Relaxed structures from a DFT study of the aqueous cleavage of the Si-O bond of Si(CH3)-O at a corner of the cage Si4O6, whose other corners bear H (a cluster model of a low-k organosilicate) by water (helped by H3PO4); 3 further explicit waters

They can include metastable forms and fragments. Learned potentials proposed many of the starting structures.

The reactants' complex (1 C, 17 H, 14 O, 1 P and 4 Si atoms, singlet), relaxed in B3LYP-D4 in a continuum of water:
37
pbc="F F F"
C 1.212 -1.23 -1.913
Si 1.983 -0.145 -0.682
O 1.815 1.49 -0.98
Si 2.473 2.581 0.082
O 1.782 2.184 1.546
Si 1.962 0.627 2.096
O 3.591 0.345 2.075
Si 4.416 0.581 0.653
O 4.063 2.147 0.227
O 3.616 -0.348 -0.457
O 1.351 -0.316 0.867
O -2.596 -2.136 -2.366
O -0.968 -1.682 1.294
P -2.163 -0.697 0.947
O -3.43 -1.531 1.302
O -2.17 0.448 2.004
O -2.092 -0.219 -0.467
O -1.19 2.707 1.366
O -1.091 2.172 -1.298
O -4.01 -3.355 -0.398
H 0.138 -1.005 -1.99
H 1.332 -2.284 -1.617
H 1.68 -1.081 -2.898
H 2.267 3.97 -0.298
H 1.324 0.384 3.381
H 5.841 0.304 0.748
H -3.134 -1.76 -3.078
H -2.383 -1.378 -1.77
H -0.075 -1.29 1.125
H -3.663 -2.293 0.647
H -0.259 2.738 1.651
H -1.754 1.361 1.742
H -0.144 2.017 -1.456
H -1.143 2.645 0.375
H -1.452 1.28 -1.076
H -3.605 -4.21 -0.182
H -3.525 -3.023 -1.2

The products' complex (1 C, 17 H, 14 O, 1 P and 4 Si atoms, singlet), relaxed in B3LYP-D4 in a continuum of water:
37
pbc="F F F"
C 2.591 0.835 3.067
Si 1.698 0.478 1.509
O 1.395 -1.151 1.368
Si 1.979 -2.235 0.292
O 3.397 -1.578 -0.259
Si 3.298 -0.075 -0.958
O 2.262 -0.283 -2.216
Si 1.174 -1.496 -2.502
O 0.999 -2.282 -1.039
O -0.247 -0.942 -3.022
O 2.604 0.881 0.178
O -0.54 2.831 -0.454
O -3.829 0.834 -0.056
P -2.577 -0.076 -0.314
O -1.664 0.482 -1.361
O -3.241 -1.438 -0.665
O -1.835 -0.308 1.053
O 0.252 1.237 1.434
O -1.622 -3.418 -0.867
O -3.193 3.347 0.442
H 1.978 0.547 3.936
H 2.816 1.911 3.145
H 3.538 0.274 3.107
H 2.142 -3.56 0.878
H 4.591 0.441 -1.393
H 1.707 -2.417 -3.507
H -0.864 2.059 -0.972
H -1.372 3.21 -0.1
H -3.617 1.803 0.132
H -0.815 -0.392 -2.405
H -2.597 -2.235 -0.74
H -1.037 0.283 1.226
H 0.034 1.933 0.729
H -1.668 -4 -0.093
H -0.702 -3.08 -0.882
H -3.325 3.589 1.374
H -3.71 3.995 -0.064

An intermediate (1 C, 17 H, 14 O, 1 P and 4 Si atoms, singlet), relaxed in B3LYP-D4 in a continuum of water:
37
pbc="F F F"
C 2.439 1.964 1.353
Si 1.9 0.333 0.644
O 1.682 -1.146 1.446
Si 1.822 -2.594 0.7
O 3.382 -2.712 0.155
Si 3.906 -1.432 -0.778
O 2.889 -1.45 -2.105
Si 1.291 -1.243 -1.767
O 0.912 -2.468 -0.699
O 1.125 0.145 -0.884
O 3.505 -0.09 0.033
O -0.921 3.167 0.95
O -3.821 0.599 -0.695
P -2.463 -0.177 -0.715
O -1.463 0.841 -1.403
O -2.762 -1.337 -1.717
O -1.947 -0.65 0.601
O 0.131 0.773 1.411
O -1.601 -3.579 -1.249
O -3.693 2.877 0.595
H 3.481 2.194 1.097
H 2.34 1.936 2.45
H 1.793 2.78 0.994
H 1.412 -3.727 1.52
H 5.308 -1.564 -1.158
H 0.437 -1.257 -2.947
H -0.777 3.797 1.672
H -1.897 3.097 0.859
H -3.803 1.481 -0.203
H -0.505 0.715 -1.172
H -2.308 -2.235 -1.514
H -0.617 0.152 1.188
H -0.234 1.692 1.25
H -1.992 -4.021 -0.479
H -0.693 -3.33 -0.972
H -4.179 2.851 1.436
H -4.079 3.619 0.101
